Relaxed surfaces of FeSn2 (I4/mcm)

Miller indices refer to the conventional cell with roughly a = 6.5 Å, c = 5.3 Å. A slab's termination, or an adsorbate's site, needn't be the most stable one. Unless it was free, the lattice is the bulk crystal's, which may come from another functional.

A (101) slab with F added as an adsorbate (FFe12Sn24, net moment 1 μB), relaxed in r2SCAN with the first 18 atoms held:
37
Lattice="6.5894 0 0 0 8.4631 0 0 0 25.3527" pbc="T T F"
Sn 5.258 3.161 5.923
Sn 1.963 7.393 5.923
Sn 2.104 2.537 6.411
Sn 5.399 6.769 6.411
Fe 0.038 0.88 6.468
Fe 3.333 5.111 6.468
Sn 4.285 0.811 7.832
Sn 0.991 5.042 7.832
Fe 0.006 2.501 8.392
Fe 3.3 6.733 8.392
Sn 4.379 4.152 8.729
Sn 1.084 8.383 8.729
Sn 2.25 2.515 9.991
Sn 5.544 6.747 9.991
Fe 0 4.178 10.413
Fe 3.295 8.409 10.413
Sn 5.514 1.585 10.73
Sn 2.219 5.816 10.73
Sn 4.361 4.18 12.098
Sn 1.069 8.409 12.125
Fe 3.294 1.577 12.433
Fe 6.589 5.834 12.448
Sn 1.056 3.259 12.869
Sn 4.355 7.475 12.865
Sn 5.494 1.601 14.118
Sn 2.205 5.853 14.144
Fe 3.303 3.243 14.444
Fe 0.009 7.503 14.562
Sn 2.311 0.669 14.944
Sn 5.573 4.94 14.947
Sn 1.182 3.227 16.327
Fe 3.287 4.853 16.356
Sn 4.368 7.425 16.389
Fe 6.54 0.692 16.486
Sn 4.587 2.589 16.935
Sn 1.008 6.37 17.04
F 0.936 0.08 17.975

A (101) slab with F added as an adsorbate (FFe12Sn24, net moment 0.1 μB), relaxed in r2SCAN with the first 18 atoms held:
37
Lattice="6.5894 0 0 0 8.4631 0 0 0 25.3527" pbc="T T F"
Sn 5.258 3.161 5.923
Sn 1.963 7.393 5.923
Sn 2.104 2.537 6.411
Sn 5.399 6.769 6.411
Fe 0.038 0.88 6.468
Fe 3.333 5.111 6.468
Sn 4.285 0.811 7.832
Sn 0.991 5.042 7.832
Fe 0.006 2.501 8.392
Fe 3.3 6.733 8.392
Sn 4.379 4.152 8.729
Sn 1.084 8.383 8.729
Sn 2.25 2.515 9.991
Sn 5.544 6.747 9.991
Fe 0 4.178 10.413
Fe 3.295 8.409 10.413
Sn 5.514 1.585 10.73
Sn 2.219 5.816 10.73
Sn 4.373 4.178 12.132
Sn 1.074 8.411 12.122
Fe 3.288 1.584 12.43
Fe 6.588 5.821 12.428
Sn 1.047 3.243 12.863
Sn 4.345 7.478 12.864
Sn 2.206 5.83 14.123
Sn 5.473 1.618 14.156
Fe 6.578 7.495 14.438
Fe 3.292 3.239 14.467
Sn 2.282 0.687 14.997
Sn 5.607 4.954 15.001
Sn 1.156 3.242 16.34
Fe 6.52 0.66 16.396
Fe 3.283 4.857 16.383
Sn 4.47 7.429 16.443
Sn 1.312 6.793 16.914
Sn 4.47 2.508 17.104
F 3.014 1.391 17.977
